Relaxed structures: amorphous SiO2/HfO2 with an oxide layer of 50% Pa and 50% Ta

Each slab has the added oxide between SiO2 below and HfO2 above. Learned potentials melted, quenched and relaxed it. DFT then relaxed only its middle, for up to 12 steps.

A slab (Hf24O116Pa4Si24Ta4), relaxed in r2SCAN:
172
Lattice="10.5 0 0 0 10.5 0 0 0 29" pbc="T T F"
O 1.002 2.716 5.024
O 2.278 7.878 5.045
O 2.104 0.169 5.086
O 9.487 4.816 5.141
O 1.642 5.239 5.152
O 3.65 2.209 5.289
O 10.461 9.365 5.348
Si 2.14 1.703 5.638
Si 0.465 4.179 5.566
Si 1.547 9.244 5.627
O 4.192 6.049 5.731
O 9.032 7.354 5.732
O 7.857 9.764 5.694
O 6.905 5.936 5.789
Si 2.596 6.413 5.75
O 5.622 3.816 5.888
Si 8.516 5.862 6.002
O 6.033 1.217 6.061
Si 4.952 2.414 6.236
Si 9.152 8.893 6.16
Si 5.515 5.344 6.404
Si 6.982 0.121 6.763
O 0.287 3.91 7.156
O 1.738 9.137 7.231
O 2.01 1.713 7.275
O 2.138 6.531 7.305
O 8.753 5.523 7.566
O 6.092 9.52 7.593
O 8.085 0.843 7.746
O 4.447 2.524 7.787
O 9.304 9.105 7.795
O 5.449 5.414 8.039
Si 2.284 7.912 8.128
O 3.814 0.083 8.154
Si 3.244 1.565 8.317
Si 9.769 4.477 8.256
O 3.886 8.082 8.376
Si 4.805 9.402 8.564
O 8.922 3.155 8.713
Si 8.798 10.254 8.829
O 10.189 5.248 9.638
Si 5.864 5.582 9.599
O 1.677 7.785 9.6
O 9.893 0.471 9.785
O 2.813 1.987 9.765
O 7.065 4.547 9.875
O 6.432 7.076 9.895
O 7.903 9.377 9.872
Si 7.977 3.241 10.007
O 5.345 9.461 10.066
O 7.116 1.947 10.457
Si 6.645 8.582 10.472
O 4.661 5.162 10.649
O 1.263 3.871 10.944
Si 2.14 2.542 11.102
Si 10.327 4.539 11.099
O 9.027 3.511 11.25
Si 1.832 8.186 11.169
Si 0.007 0.251 11.311
O 0.732 9.328 11.366
O 1.119 1.412 11.577
O 3.275 8.778 11.665
Si 6.485 1.942 11.978
O 3.397 3.062 11.981
Si 4.511 4.261 12.012
O 1.522 6.92 12.112
O 6.659 8.611 12.086
O 5.396 0.807 12.161
O 5.944 3.486 12.212
O 9.438 0.266 12.486
O 10.092 5.198 12.557
O 7.371 6.131 12.965
O 7.624 2.037 13.114
Pa 4.347 9.751 13.206
O 4.282 5.04 13.387
O 9.465 7.932 13.447
O 2.653 0.472 13.58
Pa 8.138 4.372 13.706
Ta 7.642 7.938 13.668
Pa 0.677 6.62 14.062
Hf 8.93 0.942 14.302
O 0.33 1.713 14.409
O 5.489 8.311 14.442
O 7.586 9.805 14.39
O 2.286 8.216 14.626
Si 1.824 1.281 14.732
O 1.874 5.133 14.818
O 5.058 0.324 14.959
O 9.379 5.525 15.046
Hf 3.704 4.476 15.186
O 6.647 4.702 15.157
O 2.84 2.44 15.348
O 8.269 2.801 15.328
O 7.611 7.402 15.577
O 1.929 0.257 16.041
O 9.154 0.25 16.178
O 0.261 7.465 16.185
Pa 6.238 9.274 16.23
O 5.112 2.894 16.347
O 4.255 5.917 16.289
Ta 2.149 8.75 16.411
Ta 6.885 3.526 16.633
Hf 4.008 1.121 16.651
O 3.929 9.453 16.692
Hf 9.026 6.692 16.886
O 8.549 4.636 17.373
O 5.931 0.539 17.538
O 2.717 7.489 17.747
O 8.365 8.623 17.667
O 6.12 4.844 17.942
O 0.915 9.205 17.911
Hf 9.664 10.232 17.915
O 7.867 2.345 17.955
O 0.493 4.78 18.049
O 5.818 7.997 17.956
Hf 4.473 6.225 18.25
O 0.107 1.609 18.262
Ta 9.757 3.4 18.362
O 3.252 1.246 18.502
O 3.385 4.537 18.515
O 8.355 6.594 19.006
O 8.351 10.406 19.44
Hf 6.783 1.211 19.452
Hf 7.178 8.316 19.451
Hf 1.692 1.366 19.592
Hf 7.274 4.926 19.608
Hf 1.88 5.055 19.574
Hf 1.876 8.177 19.586
O 8.938 3.716 19.935
O 3.244 6.7 19.93
O 0.997 3.203 20.049
O 0.644 6.754 20.002
O 6.158 3.081 20.062
O 6.014 6.56 20.056
O 5.902 10.002 20.082
O 0.962 10.093 20.123
O 1.957 1.389 21.715
O 7.204 1.385 21.703
O 1.961 4.887 21.722
O 7.207 4.892 21.706
O 1.958 8.382 21.715
O 7.206 8.384 21.71
O 4.678 1.378 21.904
O 9.933 1.388 21.905
O 4.683 4.881 21.912
O 9.934 4.884 21.909
O 4.681 8.378 21.91
O 9.932 8.386 21.903
Hf 0.551 3.136 22.204
Hf 5.794 3.13 22.187
Hf 0.552 6.635 22.2
Hf 5.8 6.631 22.198
Hf 0.549 10.135 22.195
Hf 5.795 10.13 22.193
Hf 3.213 1.377 23.3
Hf 8.46 1.385 23.289
Hf 3.216 4.878 23.305
Hf 8.461 4.884 23.292
Hf 3.213 8.376 23.301
Hf 8.464 8.385 23.292
O 1.921 3.13 23.679
O 4.365 3.124 23.723
O 7.169 3.137 23.655
O 9.609 3.133 23.725
O 1.921 6.637 23.677
O 4.365 6.626 23.728
O 7.171 6.636 23.671
O 9.611 6.637 23.719
O 1.922 10.134 23.667
O 4.364 10.127 23.725
O 7.169 10.141 23.661
O 9.611 10.135 23.718

A slab (Hf24O116Pa4Si24Ta4), relaxed in r2SCAN:
172
Lattice="10.5 0 0 0 10.5 0 0 0 30" pbc="T T F"
O 3.56 4.599 5.31
O 1.228 3.155 5.513
O 5.62 2.829 5.636
O 6.222 5.467 5.564
O 1.014 5.761 5.663
O 0.452 0.403 5.907
O 6.392 0.08 6.021
Si 5.069 4.354 5.956
Si 2.032 4.522 5.962
O 8.871 6.285 5.978
O 6.923 8.059 6.085
O 0.21 8.219 6.168
Si 7.275 6.494 6.319
Si 0.953 1.858 6.474
Si 10.4 6.647 6.464
Si 6.131 1.59 6.588
Si 10.399 9.663 6.84
Si 7.186 9.444 6.9
O 8.786 9.761 7.01
O 2.431 1.623 7.083
O 7.603 1.926 7.147
O 10.278 2.245 7.528
O 4.848 4.446 7.563
O 2.263 4.556 7.574
O 5.017 1.381 7.742
O 8.531 4.134 7.903
O 7.056 6.276 7.91
Si 8.781 2.547 8.035
O 0.083 6.417 8.074
Si 3.51 1.493 8.275
O 0.661 9.747 8.286
O 6.623 9.384 8.435
Si 3.548 4.322 8.532
Si 7.683 5.137 8.841
O 3.064 0.186 9.085
O 3.448 2.837 9.18
Si 1.659 10.027 9.523
O 8.591 2.054 9.556
Si 10.328 6.058 9.618
O 6.582 4.399 9.739
O 3.626 5.407 9.694
O 8.752 5.823 9.819
O 0.602 4.721 10.142
Si 6.436 9.303 10.072
O 2.248 8.686 10.225
O 0.872 0.581 10.472
O 4.876 9.129 10.477
O 6.969 0.234 10.672
O 0.161 7.241 10.677
O 7.169 8.027 10.79
Si 7.911 1.531 10.934
Si 3.559 8.532 11.191
Si 3.751 5.406 11.314
Si 6.543 4.276 11.366
O 3.789 6.991 11.647
O 7.101 2.764 11.655
Si 0.948 4.377 11.709
Si 0.266 1.234 11.83
O 5.014 4.53 11.808
O 9.152 1.075 11.875
O 0.602 2.821 11.992
O 2.513 4.626 11.973
O 7.374 5.507 11.993
Si 7.422 7.135 12.161
Si 10.43 7.098 12.286
O 3.16 9.407 12.51
O 0.211 5.516 12.641
O 8.923 7.493 12.672
O 0.916 0.341 13.016
O 0.915 8.119 13.076
O 6.371 7.526 13.309
Si 1.763 9.489 13.335
O 3.417 6.543 14.686
O 2.134 9.638 14.899
O 5.387 2.361 15.188
O 5.725 5.289 15.272
Pa 5.565 7.235 15.268
O 5.537 9.257 15.328
O 8.863 4.215 15.384
O 8.389 1.559 15.628
O 1.859 3.963 15.694
Pa 6.491 0.772 15.795
Pa 2.106 5.968 16.08
O 7.87 7.382 16.268
O 0.429 7.93 16.341
Ta 8.571 3.201 16.75
Hf 5.365 3.805 16.695
Ta 1.986 9.295 16.75
O 3.054 7.728 16.928
Pa 1.849 2.255 17.047
O 0.589 0.049 17.257
O 6.739 2.318 17.304
O 3.754 2.555 17.28
O 10.395 2.656 17.282
O 3.809 5.183 17.261
O 10.453 5.616 17.326
Ta 9.379 7.276 17.259
O 3.346 10.486 17.307
O 7.157 4.71 17.372
O 7.167 10.128 17.495
O 9.411 8.668 18.628
O 1.823 3.801 18.911
O 8.874 3.753 19.007
O 5.314 3.857 19.033
O 1.859 9.078 18.969
O 8.779 6.339 19.053
O 5.31 9.162 19.145
O 5.338 1.093 19.194
O 1.847 1.173 19.182
O 1.862 6.301 19.158
O 5.397 6.364 19.17
O 8.759 0.824 19.255
Hf 0.126 5.008 19.336
Hf 3.631 5.129 19.341
Hf 0.113 10.329 19.287
Ta 6.898 10.426 19.308
Hf 7.065 5.024 19.356
Hf 3.604 10.326 19.401
O 7.301 8.943 20.524
Hf 8.848 2.407 20.61
Hf 5.319 2.532 20.641
Hf 1.862 7.734 20.599
Hf 5.371 7.725 20.607
Hf 8.936 7.704 20.605
Hf 1.838 2.531 20.674
O 0.094 3.612 20.85
O 7.104 3.606 20.837
O 3.561 3.668 20.829
O 0.112 8.903 20.84
O 3.555 8.871 20.854
O 0.101 1.106 21.042
O 0.061 6.322 21.007
O 3.593 1.123 21.069
O 7.043 1.107 21.054
O 3.638 6.381 21.051
O 7.155 6.422 21.075
O 1.848 2.257 22.737
O 5.351 2.261 22.734
O 8.842 2.264 22.738
O 1.864 7.507 22.73
O 5.358 7.51 22.73
O 8.85 7.511 22.736
O 1.857 4.979 22.929
O 5.357 4.982 22.932
O 8.856 4.985 22.94
O 1.853 10.231 22.926
O 5.357 10.235 22.925
O 8.855 10.234 22.928
Hf 0.104 0.847 23.219
Hf 3.605 0.849 23.214
Hf 7.105 0.853 23.217
Hf 0.109 6.095 23.219
Hf 3.608 6.098 23.216
Hf 7.105 6.101 23.222
Hf 1.854 3.511 24.322
Hf 5.353 3.511 24.322
Hf 8.852 3.512 24.326
Hf 1.859 8.76 24.315
Hf 5.357 8.763 24.314
Hf 8.856 8.764 24.32
O 0.098 2.215 24.692
O 3.603 2.217 24.689
O 7.098 2.219 24.695
O 3.602 4.661 24.747
O 0.113 7.466 24.686
O 3.612 7.468 24.688
O 7.102 7.47 24.694
O 0.106 9.906 24.745
O 3.606 9.91 24.739
O 7.108 9.913 24.742
O 0.108 4.657 24.752
O 7.103 4.662 24.752

A slab (Hf24O116Pa4Si24Ta4), relaxed in r2SCAN:
172
Lattice="10.5 0 0 0 10.5 0 0 0 30" pbc="T T F"
O 8.038 7.598 5.484
O 9.515 9.741 5.507
O 1.297 8.131 5.57
O 1.598 0.231 5.734
O 1.614 5.299 5.687
O 8.597 4.931 5.87
O 2.584 2.646 5.984
O 6.602 9.758 5.963
Si 8.099 9.102 6.114
Si 0.568 9.525 6.067
O 4.185 0.449 6.445
Si 8.619 6.443 6.448
Si 1.216 6.733 6.41
O 0.085 3.268 6.482
Si 1.607 3.85 6.492
Si 2.69 1.112 6.567
O 10.165 6.702 6.85
Si 9.147 3.828 6.945
O 7.977 2.748 7.111
Si 5.559 10.349 7.103
O 2.138 6.81 7.745
O 8.351 9.051 7.726
O 0.426 9.484 7.694
O 6.371 1.012 7.85
O 7.773 6.522 7.821
O 2.039 4.202 8.01
O 2.243 1.185 8.136
O 9.152 0.88 8.311
Si 7.746 1.691 8.307
O 5.19 9.317 8.335
O 9.245 4.48 8.454
Si 9.56 9.828 8.481
Si 2.451 5.575 8.758
Si 8.066 5.465 9.001
O 4.051 5.562 9.004
O 6.657 4.666 9.081
Si 2.373 0.888 9.742
O 7.717 2.257 9.783
Si 5.448 5.511 9.866
Si 4.771 9.544 9.862
O 3.878 0.374 9.993
O 1.372 5.629 9.979
O 9.422 9.386 10.037
O 9.043 6.33 10.094
O 6.296 6.896 10.119
O 3.841 8.318 10.413
O 1.294 10.317 10.387
O 2.236 2.236 10.633
Si 0.101 6.264 10.749
O 6.135 9.695 10.742
O 0.591 7.774 11.075
Si 0.19 9.346 11.1
Si 7.473 2.586 11.306
O 5.102 4.936 11.346
O 7.985 4.112 11.54
O 5.927 2.189 11.662
Pa 7.214 8.105 11.655
Si 3.792 7.913 11.99
O 10.282 5.409 12.098
Si 2.26 2.496 12.236
O 3.12 6.453 12.182
O 8.142 1.636 12.464
O 5.332 7.776 12.476
O 10.081 9.673 12.537
O 3.109 3.816 12.589
Si 4.021 5.136 12.556
Si 8.772 5.05 12.615
O 0.739 2.713 12.732
O 7.96 6.438 12.798
O 3.054 9.112 12.782
O 2.885 1.229 13.059
Ta 6.351 1.367 13.365
O 7.378 9.416 13.364
Si 3.312 10.355 13.799
O 4.981 0.023 14.008
O 8.959 4.134 13.973
O 4.661 5.386 14.028
O 6.036 2.945 14.175
Hf 9.246 10.016 14.37
Ta 10.457 2.935 14.46
O 10.379 1.083 14.721
O 7.473 0.913 14.907
O 1.291 3.939 15.146
O 5.658 7.703 15.072
O 2.559 6.854 15.232
O 2.672 9.986 15.208
Si 5.39 6.119 15.294
O 0.024 8.847 15.367
Ta 6.307 9.434 15.393
O 6.803 5.399 15.591
O 8.015 9.176 15.933
Pa 7.333 3.388 15.954
O 9.476 2.91 16.272
Pa 1.742 8.308 16.304
Hf 2.472 5.065 16.355
O 4.463 5.913 16.616
O 3.298 3.273 16.748
O 5.922 2.378 16.813
O 0.736 6.326 16.902
O 5.268 9.771 16.865
O 7.946 3.935 18.061
Hf 4.391 2.562 18.152
O 3.326 8.146 18.293
O 3.348 0.696 18.357
O 2.712 5.289 18.351
O 8.533 0.845 18.462
Pa 9.735 2.659 18.543
O 8.746 8.084 18.518
O 0.737 8.317 18.477
O 0.615 0.892 18.552
Hf 10.081 6.493 18.629
O 5.358 4.41 18.726
O 0.271 4.496 18.72
O 5.815 7.959 18.665
O 5.74 0.851 18.772
Hf 4.538 6.273 18.827
Ta 4.703 9.737 18.835
Hf 9.774 9.779 19.036
O 3.088 2.862 19.798
O 8.387 6.005 19.803
Hf 2.069 1.019 19.989
Hf 7.023 4.364 19.962
Hf 1.907 4.519 20.045
Hf 7.319 7.848 20.031
Hf 7.193 0.999 20.118
Hf 2.119 8.06 20.082
O 8.438 2.725 20.239
O 3.287 9.738 20.308
O 0.649 6.43 20.373
O 3.251 6.373 20.418
O 8.393 9.705 20.446
O 0.705 2.695 20.492
O 5.952 6.198 20.492
O 5.884 9.654 20.482
O 0.688 9.752 20.548
O 5.951 2.671 20.576
O 1.824 0.98 22.171
O 7.074 0.98 22.175
O 1.822 4.48 22.173
O 7.074 4.48 22.177
O 1.824 7.98 22.17
O 7.076 7.979 22.175
O 4.546 0.98 22.367
O 9.796 0.98 22.363
O 4.544 4.478 22.367
O 9.794 4.481 22.368
O 4.548 7.979 22.366
O 9.795 7.981 22.367
Hf 0.41 2.731 22.654
Hf 5.662 2.73 22.66
Hf 0.409 6.231 22.654
Hf 5.661 6.228 22.658
Hf 0.411 9.73 22.652
Hf 5.662 9.729 22.657
Hf 3.074 0.978 23.757
Hf 8.327 0.978 23.758
Hf 3.073 4.478 23.758
Hf 8.324 4.479 23.761
Hf 3.074 7.979 23.754
Hf 8.325 7.98 23.76
O 1.779 2.732 24.129
O 7.03 2.732 24.134
O 1.778 6.234 24.128
O 7.029 6.231 24.133
O 1.78 9.733 24.127
O 7.03 9.732 24.132
O 4.221 2.729 24.184
O 9.472 2.728 24.181
O 4.219 6.228 24.18
O 9.471 6.23 24.182
O 4.221 9.728 24.18
O 9.473 9.73 24.18

A slab (Hf24O116Pa4Si24Ta4), relaxed in r2SCAN:
172
Lattice="10.5 0 0 0 10.5 0 0 0 30" pbc="T T F"
O 3.55 8.438 5.295
O 6.117 7.909 5.357
O 8.722 7.001 5.528
O 0.806 8.001 5.49
O 2.307 5.9 5.737
Si 2.321 7.546 5.917
O 5.354 0.035 5.955
O 6.654 5.325 5.998
Si 4.986 8.916 5.982
Si 7.18 6.887 6.087
O 6.625 2.439 6.359
Si 10.06 7.42 6.394
O 7.717 10.283 6.823
Si 6.469 0.862 6.879
O 0.992 3.598 6.93
Si 6.401 3.985 6.94
Si 1.484 5.181 6.985
O 0.138 6.085 7.155
O 9.618 8.591 7.446
O 4.889 4.062 7.51
O 2.421 7.739 7.532
O 7.299 7.582 7.573
O 4.834 8.659 7.588
Si 8.091 9.01 7.81
O 7.447 4.266 8.139
O 2.571 5.163 8.211
Si 1.266 2.675 8.265
O 0.709 1.144 8.378
Si 3.432 8.661 8.382
O 2.777 10.134 8.375
O 6.251 1.048 8.504
O 2.889 2.609 8.456
Si 3.678 4.028 8.576
Si 1.526 0.13 9.328
O 8.04 9.79 9.253
Si 7.394 0.772 9.616
O 8.295 2.149 9.619
Si 7.944 3.766 9.63
O 0.81 3.225 9.761
O 3.614 8.007 9.845
O 0.47 9.547 9.9
O 4.197 4.29 10.048
O 9.177 4.66 10.208
O 9.966 7.176 10.277
O 2.056 1.012 10.582
O 6.726 4.026 10.645
O 6.677 0.611 11.025
O 5.442 6.357 11
Si 10.264 8.604 11.011
Si 1.326 2.398 11.077
Si 5.35 4.72 11.083
Si 9.653 5.862 11.195
Si 4.391 7.582 11.199
O 5.22 8.927 11.601
O 8.886 8.953 11.826
O 2.379 3.26 11.951
O 0.13 1.904 12.086
Si 5.741 10.392 12.105
O 0.481 5.762 12.17
O 8.397 6.21 12.199
O 3.25 6.991 12.227
O 0.893 8.426 12.186
O 4.614 0.942 12.539
O 4.968 4.104 12.522
Ta 1.637 7.018 13.178
Pa 7.74 7.848 13.305
Pa 3.732 2.632 13.445
O 6.691 10.077 13.383
Si 0.498 1.45 13.608
O 5.678 7.243 13.653
O 2.102 1.35 13.761
O 10.41 0.003 14.08
O 9.737 7.93 14.377
O 10.321 2.51 14.62
O 2.372 8.221 14.596
O 1.655 5.709 14.676
Si 5.628 6.37 15.019
O 4.791 4.986 15.105
O 7.258 6.109 15.087
O 5.605 2.096 15.262
O 7.71 9.036 15.342
O 4.644 9.763 15.259
Hf 6.389 0.231 15.376
Ta 9.561 9.505 15.428
O 3.164 2.951 15.604
O 8.533 0.869 15.783
Si 9.528 2.201 16.007
Ta 3.387 8.714 16.117
Si 1.217 5.841 16.221
O 4.998 7.287 16.237
O 8.677 3.492 16.334
O 10.148 6.079 16.372
Pa 4.69 3.501 16.678
Hf 8.351 5.41 16.664
O 2.447 10.193 16.765
O 1.973 7.114 16.979
O 0.105 1.776 17.146
O 10.365 9.47 17.118
O 1.55 4.527 17.174
O 6.404 4.524 17.305
O 7.678 7.231 17.441
O 6.153 10.391 17.364
Hf 1.047 0.293 18.051
O 3.877 8.466 18.235
Pa 6.131 7.928 18.366
O 2.859 2.446 18.715
O 5.527 2.493 18.67
O 8.617 5.201 18.742
O 3.33 5.486 18.825
Hf 6.801 0.741 19.02
O 8.083 2.314 18.957
Ta 1.841 4.081 19.006
Hf 1.833 7.415 19.019
O 7.752 9.414 19.043
Hf 6.892 4.055 19.309
O 1.912 9.406 19.37
O 6.044 5.929 19.469
O 10.367 7.813 19.649
O 10.294 0.423 19.778
O 0.381 3.21 19.813
O 0.903 5.681 19.753
O 5.177 0.434 20.123
O 5.429 8.211 20.318
Hf 3.76 9.404 20.349
Hf 4.115 2.229 20.38
Hf 9.453 5.948 20.357
Hf 9.171 9.257 20.397
Hf 9.383 2.15 20.458
Hf 4.377 5.665 20.523
O 5.41 3.874 20.758
O 2.938 7.411 20.815
O 8 0.582 20.948
O 2.884 4.024 20.856
O 8.292 4.061 20.939
O 8.225 7.464 20.944
O 2.866 0.695 20.989
O 4.049 2.295 22.566
O 9.298 2.292 22.564
O 4.05 5.784 22.564
O 9.298 5.789 22.564
O 4.052 9.285 22.56
O 9.304 9.287 22.563
O 1.519 2.288 22.755
O 6.769 2.289 22.758
O 1.52 5.787 22.755
O 6.77 5.787 22.76
O 1.524 9.288 22.762
O 6.775 9.286 22.752
Hf 2.636 0.539 23.045
Hf 7.887 0.539 23.04
Hf 2.639 4.038 23.046
Hf 7.888 4.038 23.046
Hf 2.639 7.536 23.042
Hf 7.89 7.537 23.046
Hf 0.05 2.288 24.149
Hf 0.052 5.787 24.149
Hf 5.304 9.285 24.144
Hf 5.301 2.288 24.151
Hf 5.301 5.786 24.152
Hf 0.051 9.287 24.151
O 4.004 0.54 24.515
O 9.252 0.541 24.517
O 4.005 4.045 24.525
O 9.256 4.045 24.522
O 4.008 7.538 24.514
O 9.258 7.54 24.521
O 1.195 0.539 24.573
O 6.446 0.535 24.565
O 1.199 4.035 24.572
O 6.449 4.034 24.576
O 1.201 7.535 24.572
O 6.451 7.539 24.572

A slab (Hf24O116Pa4Si24Ta4), relaxed in r2SCAN:
172
Lattice="10.5 0 0 0 10.5 0 0 0 30" pbc="T T F"
O 10.174 3.996 5.339
O 0.719 6.55 5.407
O 10.313 9.225 5.499
O 7.575 3.194 5.641
O 9.475 1.37 5.73
O 2.319 4.42 5.717
O 6.128 1.006 5.816
Si 9.132 2.937 6.047
O 4.923 3.544 5.991
Si 0.816 5 5.971
Si 0.765 8.012 6.11
O 2.261 8.677 6.17
Si 6.217 2.586 6.318
O 4.152 6.164 6.259
Si 10.264 0.127 6.383
O 5.412 8.695 6.393
Si 3.755 4.588 6.49
O 3.888 0.28 6.57
O 1.303 0.606 6.599
Si 5.433 10.312 6.711
Si 2.505 10.096 6.972
Si 4.936 7.294 7.136
O 0.504 5.069 7.569
O 6.242 6.45 7.583
O 9.269 3.171 7.651
O 0.287 7.834 7.654
O 9.679 10.195 7.846
O 6.409 2.52 7.943
O 8.171 8.088 8.004
O 3.454 4.271 8.054
O 6.099 10.469 8.194
Si 9.75 4.507 8.436
O 4.032 7.667 8.44
Si 9.619 8.668 8.404
O 8.523 5.543 8.562
Si 7.463 6.754 8.576
O 2.544 9.824 8.565
Si 6.594 1.3 9.004
Si 3.289 8.687 9.456
O 8.059 1.275 9.682
Si 3.454 3.995 9.659
O 10.354 4.41 9.912
O 2.134 3.05 10.031
O 6.958 7.282 10.025
O 9.906 8.444 9.958
O 4.979 3.51 10.079
O 5.586 1.106 10.298
O 2.084 7.957 10.274
O 4.309 9.342 10.511
O 3.268 5.3 10.614
Si 0.698 3.353 10.783
Si 0.744 8.669 10.833
O 10.036 2.256 11.081
O 0.879 10.245 11.138
Si 8.482 1.712 11.203
O 6.919 5.068 11.166
Si 4.799 0.151 11.335
Si 5.997 3.757 11.36
Si 6.629 6.636 11.454
O 7.21 2.687 11.652
O 5.059 6.783 11.859
O 3.531 0.95 11.985
Si 3.979 5.586 12.058
O 1.05 3.976 12.244
O 8.724 0.55 12.299
O 0.378 8.152 12.331
O 4.863 4.226 12.499
O 7.509 7.236 12.669
O 5.67 10.25 12.662
Hf 10.492 10.359 12.905
O 2.865 6.053 13.119
Si 2.852 0.519 13.407
O 1.363 1.181 13.542
O 2.673 9.395 13.477
Hf 1.73 7.594 13.803
Ta 0.973 4.278 14.091
Si 7.182 7.063 14.27
O 6.452 2.232 14.406
O 6.744 5.47 14.408
O 0.528 6.007 14.416
O 3.851 0.991 14.644
O 0.135 9.194 14.618
O 6.038 8.127 14.727
O 7.922 10.191 14.84
Pa 5.903 10.369 14.77
O 10.081 3.342 14.863
O 2.408 3.683 15.155
O 8.477 7.373 15.198
Ta 6.482 3.803 15.299
O 2.515 7.577 15.628
Pa 9.215 9.107 16.203
O 4.97 3.717 16.429
O 2.084 0.304 16.55
O 4.475 9.24 16.536
O 7.795 3.579 16.562
O 9.607 0.711 16.702
Pa 2.942 2.292 16.673
Hf 9.591 2.613 16.706
Ta 2.571 8.995 16.805
O 5.918 1.053 16.916
O 6.32 5.998 17.214
O 0.629 8.489 17.262
O 7.247 9.08 17.298
O 0.981 2.565 17.423
Pa 5.735 7.854 17.876
Hf 5.386 4.54 18.337
O 3.405 3.685 18.409
O 3.629 1.146 18.582
O 2.936 8.43 18.576
Ta 5.603 0.901 18.694
O 9.409 6.702 18.663
O 9.124 2.507 18.756
O 4.482 6.246 18.847
O 9.419 9.691 18.91
Hf 0.337 8.016 19.199
O 5.169 9.609 19.229
Hf 0.105 1.022 19.282
O 5.754 2.727 19.36
O 7.06 4.74 19.641
O 7.139 0.776 19.912
O 7.081 7.835 19.875
O 1.32 9.897 19.877
O 1.379 6.511 19.954
O 1.453 2.163 20.132
Hf 3.293 2.647 20.234
Hf 8.394 6.189 20.23
Hf 7.949 2.915 20.297
Hf 3.285 9.724 20.269
Hf 3.194 6.259 20.408
Hf 8.107 9.544 20.377
O 4.223 0.941 20.915
O 9.449 0.978 20.886
O 9.244 4.402 20.881
O 4.036 4.462 20.868
O 4.018 7.982 20.949
O 9.518 7.995 20.911
O 2.972 2.72 22.513
O 8.223 2.723 22.517
O 2.964 6.206 22.516
O 8.214 6.207 22.517
O 2.971 9.71 22.515
O 8.223 9.71 22.515
O 0.247 2.712 22.707
O 5.498 2.715 22.71
O 0.24 6.209 22.712
O 5.49 6.215 22.716
O 0.247 9.707 22.704
O 5.493 9.711 22.711
Hf 4.382 0.965 22.999
Hf 9.633 0.959 22.997
Hf 4.377 4.463 23.002
Hf 9.623 4.459 23.003
Hf 4.377 7.962 23.003
Hf 9.628 7.958 23
Hf 1.714 2.711 24.095
Hf 6.965 2.715 24.1
Hf 1.709 6.207 24.099
Hf 6.96 6.212 24.103
Hf 1.713 9.707 24.095
Hf 6.963 9.712 24.097
O 0.566 0.957 24.522
O 3.005 0.963 24.464
O 5.816 0.963 24.525
O 8.256 0.964 24.464
O 0.559 4.458 24.529
O 3.001 4.461 24.473
O 5.809 4.463 24.532
O 8.25 4.463 24.478
O 0.562 7.96 24.528
O 3.001 7.96 24.47
O 5.812 7.966 24.533
O 8.253 7.96 24.468
